Relaxed surfaces of Ca2Zr7O16 (R-3)

Miller indices refer to the conventional cell with roughly a = 6.4 Å, c = 26.5 Å. A slab's termination, or an adsorbate's site, needn't be the most stable one. Unless it was free, the lattice is the bulk crystal's, which may come from another functional.

A (11-23) slab (8 Ca, 64 O and 28 Zr atoms), relaxed in r2SCAN:
100
Lattice="9.5726 0 0 2.1179 10.824 0 0 0 25.9792" pbc="T T F"
O 3.435 1.407 7.474
O 6.441 2.466 7.527
O 7.847 9.798 7.523
O 4.822 8.557 7.739
O 2.21 10.819 7.798
O 1.726 6.655 7.919
O 1.01 3.844 8.041
O 4.003 4.723 8.007
Zr 5.329 0.869 8.188
Zr 3.627 6.889 8.439
Ca 8.833 2.057 8.489
Zr 2.8 3.036 8.483
Ca 10.16 9.318 8.512
Zr 5.946 4.12 8.638
Zr 6.759 8.428 8.564
Zr 9.66 5.619 8.653
O 8.595 7.406 8.687
Zr 3.889 10.395 8.651
O 7.988 4.361 8.871
O 5.746 6.412 8.972
O 2.852 8.715 9.313
O 1.611 1.539 9.351
O 6.964 0.478 9.473
O 4.787 2.502 9.514
O 6.1 10.322 9.452
O 3.415 6.559 10.468
O 2.719 3.545 10.631
O 9.942 5.645 10.603
O 6.704 8.129 10.616
O 5.93 4.451 10.666
O 9.007 1.726 10.952
O 3.824 10.4 11.023
O 10.487 9.411 11.055
Zr 5.545 6.445 11.175
Zr 1.428 1.793 11.354
Zr 2.771 8.602 11.375
Zr 7.414 0.425 11.463
Ca 8.152 4.017 11.534
Zr 5.948 9.88 11.542
Zr 4.694 3.063 11.607
Ca 8.872 7.654 11.579
Zr 2.068 5.223 11.807
O 3.495 1.273 11.974
O 6.501 2.246 12.042
O 7.925 9.999 12.047
O 0.853 3.603 12.286
O 4.748 8.144 12.263
O 7.11 6.114 12.387
O 1.674 7.161 12.356
O 4.121 5.05 12.468
O 1.215 1.398 13.511
O 7.799 0.334 13.592
O 5.781 10.111 13.623
O 4.483 2.845 13.693
O 2.707 9.128 13.716
O 8.408 4.202 13.937
O 9.103 7.273 13.932
O 1.841 5.175 14.005
Zr 3.269 1.225 14.172
Ca 6.758 2.431 14.445
Zr 10.215 3.385 14.373
Zr 1.507 7.393 14.437
Ca 8.155 9.618 14.4
Zr 7.496 6.023 14.516
Zr 3.909 4.655 14.625
Zr 4.684 8.67 14.604
Zr 9.364 0.004 14.804
O 6.54 7.861 14.924
O 5.902 4.722 15.027
O 3.63 6.872 14.957
O 8.98 1.997 15.313
O 2.617 2.903 15.349
O 4.967 0.803 15.376
O 10.323 9.143 15.363
O 4.039 10.713 15.511
O 10.122 3.946 16.465
O 7.946 5.97 16.506
O 10.927 6.95 16.528
O 3.725 4.909 16.629
O 4.602 8.557 16.666
O 9.163 0.036 17.007
O 6.922 2.087 17.109
Zr 5.249 0.829 17.326
Zr 8.964 2.328 17.341
Zr 3.565 6.877 17.328
O 8.433 9.866 17.292
Zr 10.269 8.844 17.416
Zr 2.537 3.412 17.496
Ca 6.076 4.391 17.491
Ca 6.867 7.954 17.467
Zr 3.828 10.383 17.54
Zr 9.58 5.579 17.791
O 4.327 2.604 17.938
O 1.334 1.725 17.972
O 5.728 10.617 18.06
O 5.245 6.453 18.181
O 2.633 8.715 18.24
O 8.468 3.982 18.452
O 1.902 5.041 18.505
O 9.18 7.474 18.457

A (0001) slab (4 Ca, 32 O and 14 Zr atoms), relaxed in r2SCAN:
50
Lattice="6.3678 0 0 -3.1839 5.5146 0 0 0 31.0774" pbc="T T F"
O -0.922 1.606 7.517
O 2.254 3.913 7.517
O -1.332 5.51 7.517
Zr 1.16 2.012 8.137
Zr -2.022 3.504 8.137
Zr 0.862 5.513 8.137
O 3.184 1.838 8.688
O 0 3.676 8.71
O 4.534 0.013 10.072
O 0.928 1.582 10.072
O 4.09 3.921 10.072
Zr 0 0 11.145
Ca 3.184 1.838 11.087
Ca 0 3.676 11.094
O -0.876 1.587 12.186
O 2.247 3.962 12.186
O -1.371 5.48 12.186
O 3.184 1.838 13.556
O 0 3.676 13.624
Zr -1.184 2.062 14.14
Zr 1.99 3.458 14.14
Zr -0.806 5.509 14.14
O 4.562 0.077 14.73
O 0.97 1.525 14.73
O 4.02 3.912 14.73
O -0.97 2.151 16.347
O 1.806 3.599 16.347
O -0.836 5.279 16.347
Zr 4.378 0.219 16.938
Zr 1.184 1.614 16.938
Zr 3.99 3.682 16.938
O 0 0 17.454
O 3.184 1.838 17.522
O 0.876 2.089 18.892
O -1.813 3.711 18.892
O 0.937 5.229 18.892
Zr 0 3.676 19.932
Ca 0 0 19.983
Ca 3.184 1.838 19.99
O -0.928 2.095 21.005
O 1.833 3.664 21.005
O -0.906 5.27 21.005
O 0 0 22.368
O 3.184 1.838 22.389
Zr 2.022 0.172 22.941
Zr 5.208 1.665 22.941
Zr 2.322 3.678 22.941
O 0.922 2.07 23.56
O -1.852 3.681 23.56
O 0.93 5.278 23.56

A (11-26) slab (8 Ca, 64 O and 28 Zr atoms), relaxed in r2SCAN:
100
Lattice="11.0293 0 0 3.6764 10.8934 0 0 0 25.7066" pbc="T T F"
O 7.405 5.27 7.349
O 11.114 5.028 7.396
O 3.805 4.329 7.452
Zr 9.195 4.321 8.083
Zr 1.87 4.354 8.088
Zr 5.812 4.328 8.163
O 9.223 8.527 8.639
O 7.55 3.144 8.733
O 13.356 8.649 8.807
O 10.317 2.863 8.884
O 5.252 8.583 8.881
Ca 11.017 7.119 9.047
O 3.405 0.598 9.123
Ca 7.408 7.236 9.054
O 2.075 5.916 9.224
Zr 3.77 7.274 9.224
O 5.454 5.892 9.294
O 7.201 0.356 9.386
O 9.226 5.609 9.516
O 1.921 3.106 9.634
O 0.076 0.142 9.692
O 5.306 3.19 9.836
Zr 12.752 10.291 9.806
Zr 5.678 10.288 9.915
Zr 9.327 9.885 10.002
O 11.156 8.987 10.393
Zr 3.645 2.149 10.459
Zr 11.13 2.148 10.549
Zr 7.065 2.151 10.524
O 7.375 9.2 10.501
O 9.101 1.331 10.878
O 3.731 6.985 11.142
O 5.218 0.941 11.222
O 2.079 1.131 11.358
O 10.816 6.619 11.517
O 7.698 6.713 11.55
O 7.552 3.919 11.608
O 10.86 3.894 11.635
Ca 1.808 5.318 11.679
Ca 5.588 5.338 11.668
Zr 9.203 5.265 11.664
O 13.125 9.638 11.751
O 5.215 9.525 11.923
O 3.615 3.679 11.993
O 9.315 9.252 12.197
Zr 11.312 8.377 12.39
Zr 7.179 8.482 12.428
O 7.293 1.449 12.599
O 10.94 1.434 12.649
Zr 3.739 8.223 12.815
Zr 9.128 0.536 12.892
O 5.575 7.31 13.108
O 12.957 7.325 13.058
Zr 5.688 0.277 13.279
Zr 1.555 0.382 13.316
O 7.229 10.401 13.51
O 9.253 5.08 13.713
O 11.329 10.127 13.784
Ca 7.279 3.421 14.039
Ca 11.06 3.441 14.028
Zr 3.664 3.494 14.043
O 3.419 10.014 13.956
O 5.315 4.84 14.099
O 2.008 4.865 14.072
O 5.17 2.046 14.157
O 2.052 2.14 14.189
O 10.789 7.628 14.348
O 7.649 7.817 14.485
O 9.136 1.774 14.564
O 3.766 7.428 14.828
Zr 5.802 6.608 15.182
Zr 9.223 6.61 15.248
Zr 12.767 6.611 15.158
O 9.169 10.452 15.206
O 5.388 10.665 15.314
Zr 7.217 9.767 15.705
Zr 10.865 9.364 15.792
O 7.562 5.569 15.87
Zr 3.792 9.362 15.901
O 12.791 8.617 16.014
O 10.946 5.652 16.073
O 3.641 3.15 16.19
O 5.667 8.403 16.321
O 7.413 2.867 16.413
Zr 9.098 1.485 16.483
O 10.793 2.843 16.483
O 9.463 8.161 16.584
Ca 5.46 1.523 16.653
Ca 1.851 1.639 16.659
O 7.615 0.175 16.826
O 2.55 5.896 16.822
O 10.541 0.11 16.9
O 5.317 5.615 16.973
O 3.645 0.232 17.068
Zr 7.056 4.43 17.544
Zr 3.673 4.438 17.623
Zr 10.997 4.405 17.618
O 1.754 3.731 18.31
O 9.062 4.43 18.254
O 5.462 3.488 18.358

A (02-21) slab (8 Ca, 64 O and 28 Zr atoms), relaxed in r2SCAN:
100
Lattice="6.3678 0 0 -3.1839 17.7722 0 0 0 25.769" pbc="T T F"
O 1.497 4.022 7.547
O 3.687 6.158 7.493
O 1.453 7.946 7.681
O -0.933 10.029 7.829
Zr 1.716 6.031 7.885
Ca 3.377 9.095 7.922
O 3.288 11.585 7.981
O 0.855 12.806 8.059
O 1.863 16.411 8.128
Zr -1.099 11.857 8.402
O -1.262 14.25 8.547
Zr 0.794 14.75 8.608
O 1.48 1.177 8.675
Zr 3.171 17.676 9.048
Zr 2.215 3.055 9.08
O 4.31 3.509 9.129
Zr 4.475 5.677 9.224
O 0.083 6.094 9.237
Ca 0.16 8.772 9.389
Zr 2.137 11.879 9.572
O 2.452 5.331 9.769
O 4.2 7.659 9.813
O 2.423 9.869 9.929
O 0.114 11.212 9.939
O 2.226 14.07 9.962
O -2.174 12.358 10.348
O 5.246 0.781 10.381
O 0.071 15.337 10.41
O -2.241 16.626 10.391
Zr -1.932 14.51 10.499
O 0.814 3.41 10.672
O 3.093 2.162 10.908
Ca -0.059 17.592 10.948
Zr 5.048 2.811 11.071
Zr 0.856 5.643 11.195
O 5.108 4.962 11.263
O 1.307 7.59 11.255
Zr 3.224 8.623 11.354
O -1.399 9.702 11.639
Zr -0.733 11.603 11.774
O 1.435 12.195 11.81
Zr 1.228 14.403 11.995
O -0.818 13.745 12.197
O 3.217 14.901 12.182
Zr 1.915 2.631 12.506
O -0.065 1.974 12.596
O 2.198 4.819 12.68
O 0.957 16.312 12.711
Ca 3.174 17.335 12.668
O 4.095 7.36 12.839
O 2.273 0.671 12.93
O 4.169 3.212 13.089
Ca 0.01 8.468 13.101
O 2.227 9.49 13.058
O 0.065 6.057 13.173
Zr 4.453 5.4 13.263
O -0.033 10.902 13.587
O 4.002 12.058 13.572
Zr 1.956 11.4 13.774
O 1.749 13.607 13.959
Zr -2.451 14.2 13.995
O -1.785 16.101 14.13
Zr -0.04 17.179 14.415
O 5.061 0.44 14.515
O 1.26 3.069 14.506
Zr 5.512 2.388 14.574
Zr 1.32 5.22 14.698
Ca 3.243 8.211 14.821
O 3.275 5.869 14.861
O -0.814 4.62 15.097
Zr -1.252 11.293 15.27
O 1.121 7.25 15.388
O -0.943 9.176 15.378
O 3.113 10.465 15.359
O -1.01 13.445 15.421
O 0.957 11.732 15.807
O 3.07 14.591 15.83
O 0.761 15.934 15.84
O 2.168 0.372 15.956
O 3.916 2.699 16
Zr 1.047 13.924 16.197
Ca 3.024 17.03 16.38
O -0.083 1.936 16.532
Zr 1.893 2.354 16.545
O 2.058 4.521 16.64
Zr 4.153 4.975 16.689
Zr 0.013 8.127 16.721
O 4.888 6.853 17.094
Zr 2.39 11.052 17.161
O -1.922 11.552 17.222
Zr -2.085 13.945 17.367
O 1.32 9.392 17.641
O 2.329 12.997 17.71
O -0.104 14.218 17.788
Ca -0.194 16.708 17.847
Zr 4.651 2 17.884
O -2.25 15.773 17.94
O 4.914 0.084 18.088
O 4.87 4.009 18.222
O 2.681 1.873 18.276

A (02-27) slab (10 Ca, 80 O and 35 Zr atoms), relaxed in r2SCAN with the first 49 atoms held:
125
Lattice="6.3678 0 0 3.1839 21.8642 0 0 0 27.0677" pbc="T T F"
Zr 5.185 3.652 11.416
O 6.368 18.819 11.361
O 1.806 6.345 11.473
O 7.319 9.364 11.653
Zr 3.993 6.872 11.753
O 1.821 0.832 11.969
Ca 3.184 10.387 12.045
O 6.368 13.504 12.04
O 4.053 20.063 11.973
O 0.971 3.816 12.196
O 5.533 16.644 12.343
Zr 7.56 17.387 12.326
Zr 8.36 13.787 12.512
O 4.019 14.53 12.496
O 5.397 5.494 12.642
O 3.184 17.67 12.799
Ca 6.368 20.786 12.793
O 4.547 8.478 12.87
O 5.498 11.111 12.866
Zr 2.374 2.437 13.085
O 8.6 21.81 13.186
O 4.562 2.964 13.366
Zr 1.183 5.657 13.422
Zr 6.368 9.309 13.534
O 3.184 12.355 13.477
O 3.184 6.264 13.59
Zr 5.185 12.962 13.646
O 8.174 15.655 13.702
O 7.319 18.673 13.882
Zr 3.993 16.181 13.982
O 7.237 7.508 14.202
O 1.821 10.141 14.198
O 3.184 0.949 14.269
Ca 3.184 19.697 14.274
O 7.338 13.125 14.425
O 2.349 4.089 14.572
Zr 4.376 4.832 14.555
Zr 5.176 1.232 14.741
O 0.835 1.975 14.725
O 5.397 14.803 14.872
O 6.368 5.115 15.028
Ca 3.184 8.231 15.023
O 4.547 17.787 15.099
O 5.498 20.42 15.095
Zr 2.374 11.747 15.315
O 5.416 9.255 15.415
O 4.562 12.274 15.595
Zr 7.55 14.967 15.651
O 3.184 21.664 15.706
O 5.513 4.139 7.402
O 3.41 16.702 7.495
O 4.675 7.34 7.738
O 7.198 17.758 8.093
Zr 5.167 16.99 8.265
Ca 6.513 2.374 8.449
Zr 5.544 5.613 8.533
O 2.477 14.213 8.493
O 3.851 10.73 8.84
O 2.21 3.033 8.854
O 1.189 6.253 8.878
O 6.349 15.485 8.924
Zr 8.457 16.135 8.94
Zr 4.683 8.804 8.963
O 6.577 9.496 9.088
Zr 3.327 12.602 9.243
O 5.06 18.769 9.232
O 1.025 0.269 9.406
Zr 7.133 19.233 9.558
O 6.36 4.177 9.872
O 5.014 13.194 9.942
Ca 3.054 1.215 9.953
O 4.153 16.328 10.004
Zr 2.007 4.489 10.124
Zr 1.16 7.946 10.107
O 7.717 21.042 10.118
O 4.038 5.276 10.2
O 5.557 7.43 10.393
O 3.191 8.435 10.391
O 8.585 18.042 10.385
O 5.407 1.78 10.632
Ca 6.468 11.332 10.674
Zr 5.638 14.993 10.839
O 2.233 12.31 10.915
Zr 0.064 0.026 11.059
O 7.745 15.495 11.075
Zr 4.339 18.232 11.217
O 3.187 3.135 11.305
O 3.181 15.484 15.762
Zr 2.029 0.387 15.851
O 4.991 3.124 15.993
Zr 6.304 18.593 16.009
Zr 0.729 3.626 16.228
O 4.135 6.309 16.153
Ca 6.268 7.286 16.394
O 7.329 16.838 16.436
O 4.15 0.576 16.682
O 3.177 10.183 16.676
O 7.179 11.189 16.675
O 2.33 13.342 16.868
Zr 4.361 14.13 16.944
O 8.203 19.441 16.95
Zr 5.207 10.673 16.961
O 2.215 2.291 17.063
O 1.354 5.425 17.126
Ca 3.314 17.404 17.114
O 6.376 14.442 17.196
Zr 8.787 21.25 17.509
O 5.342 18.35 17.662
Zr 3.041 6.017 17.825
O 4.492 21.714 17.835
O 6.159 9.123 17.98
Zr 4.278 2.484 18.128
O 6.386 3.134 18.144
Zr 1.685 9.815 18.105
O 2.517 7.889 18.227
O 5.179 12.365 18.19
O 4.158 15.586 18.214
Zr 7.192 13.006 18.535
O 3.89 4.406 18.574
Ca 6.222 16.245 18.618
Zr 1.2 1.629 18.803
O 5.538 0.861 18.974
O 1.693 11.279 19.329
O 2.958 1.917 19.572
O 7.222 14.48 19.666

A (12-38) slab (12 Ca, 96 O and 42 Zr atoms), relaxed in r2SCAN with the first 59 atoms held:
150
Lattice="11.4971 0 0 4.4434 15.2998 0 0 0 26.8388" pbc="T T F"
O 8.662 3.993 11.311
Zr 12.307 5.496 11.417
Zr 4.55 14.202 11.559
O 3.752 0.405 11.665
O 10.614 6.962 11.776
Ca 3.264 8.131 11.78
O 7.168 9.809 11.814
O 12.141 3.407 11.938
O 5.291 6.571 11.897
Zr 2.12 1.655 12.083
O 12.62 9.363 12.063
O 9.307 12.242 12.209
O 2.633 5.775 12.271
Zr 7.883 13.736 12.319
Zr 4.443 4.699 12.37
Zr 5.447 10.962 12.421
O 6.254 3.622 12.47
O 4.023 12.456 12.531
O 7.764 0.034 12.678
Zr 6.767 7.743 12.658
O 3.596 2.827 12.844
O 8.243 5.99 12.803
O 6.162 14.889 12.927
Ca 5.623 1.267 12.961
O 9.77 2.436 12.965
O 5.135 8.993 13.075
Zr 8.78 10.496 13.182
Zr 8.077 3.902 13.324
O 11.722 5.404 13.43
O 7.087 11.961 13.54
Ca 11.234 13.13 13.544
O 15.138 14.808 13.578
O 8.614 8.407 13.702
O 13.261 11.571 13.662
Zr 10.09 6.654 13.847
O 9.093 14.363 13.828
O 1.337 1.941 13.974
O 10.603 10.775 14.036
Zr 11.41 3.435 14.084
Zr 12.414 9.698 14.135
Zr 8.974 0.662 14.186
O 2.727 8.622 14.234
O 7.55 2.156 14.296
O 4.237 5.034 14.442
Zr 14.737 12.743 14.423
O 11.566 7.826 14.608
O 4.717 10.99 14.568
O 9.689 4.589 14.691
Ca 2.096 6.267 14.725
O 6.243 7.436 14.73
O 13.105 13.993 14.84
Zr 0.809 0.195 14.946
Zr 4.55 8.901 15.088
O 8.195 10.404 15.194
O 10.614 1.661 15.304
Ca 3.264 2.83 15.309
O 7.168 4.508 15.343
O 5.291 1.27 15.426
O 5.087 13.407 15.466
O 12.389 5.924 7.333
O 1.842 2.884 7.716
O 3.929 5.576 8.073
Zr 11.936 4.202 8.285
O 3.353 8.525 8.319
O 5.542 11.674 8.3
Zr 2.341 6.741 8.398
O 7.253 15.025 8.386
O 4.871 2.14 8.505
Zr 3.599 3.629 8.77
O 11.078 2.356 8.862
Zr 4.713 9.938 8.864
Zr 1.127 1 8.994
O 6.279 8.823 8.953
Zr 6.764 13.031 9.149
O 7.609 5.199 9.293
O 8.299 11.221 9.266
O 9.671 8.032 9.417
Ca 5.791 6.383 9.495
O 5.121 14.348 9.461
O 1.872 4.798 9.572
Zr 4.32 0.505 9.671
O 11.592 10.593 9.726
Zr 8.129 9.227 9.905
O 2.658 1.942 9.995
O 10.746 4.767 9.969
Ca 6.834 3.095 10.098
O 12.886 7.319 10.147
O 8.682 13.664 10.096
O 8.808 1.497 10.239
O 4.711 4.267 10.303
O 6.189 0.68 10.399
Zr 10.029 11.841 10.35
Zr 8.895 5.934 10.597
Zr 11.344 8.771 10.59
O 7.529 7.438 10.755
O 4.159 10.248 10.756
O 14.183 13.962 10.813
Zr 12.438 14.996 10.79
Zr 10.258 2.694 10.873
O 11.568 13.092 10.916
O 0.327 1.013 10.99
O 6.219 12.735 11.102
O 9.687 9.905 11.267
Ca 13.462 11.6 11.317
O 12.619 4.179 15.504
O 2.63 0.429 15.719
O 9.307 6.904 15.694
Zr 6.549 11.673 15.684
Zr 5.569 5.663 16.026
Zr 7.986 8.478 16.037
O 10.719 13.61 15.955
O 12.269 10.188 16.076
Zr 8.909 14.697 16.105
O 8.165 0.711 16.246
Zr 6.746 2.557 16.175
O 4.077 7.11 16.24
Ca 10.15 11.238 16.417
O 8.078 12.752 16.408
O 6.155 9.588 16.527
O 14.175 12.486 16.458
Zr 8.806 5.148 16.722
O 5.283 3.821 16.818
O 3.471 9.584 16.818
O 0.165 0.16 16.926
Zr 12.557 13.829 16.854
O 7.213 6.419 17.13
O 8.488 3.106 17.237
Ca 11.192 7.755 17.173
O 9.377 9.129 17.194
Zr 9.99 1.402 17.336
O 5.696 12.006 17.45
Zr 12.443 4.279 17.523
O 13.228 6.23 17.478
O 2.435 3.051 17.555
O 10.541 5.431 17.587
Zr 13.419 10.821 17.72
Zr 4.311 13.504 17.833
Zr 3.03 7.852 17.922
O 11.979 12.229 17.962
O 8.525 14.946 17.987
Ca 2.114 0.861 18.087
O 11.229 2.674 18.149
O 13.969 14.764 18.122
O 12.932 8.968 18.443
Zr 5.231 10.239 18.556
O 3.567 11.567 18.809
Ca 7.417 12.86 18.777
O 5.648 14.189 19.022
O 4.453 8.384 19.11
O 6.692 10.818 19.55
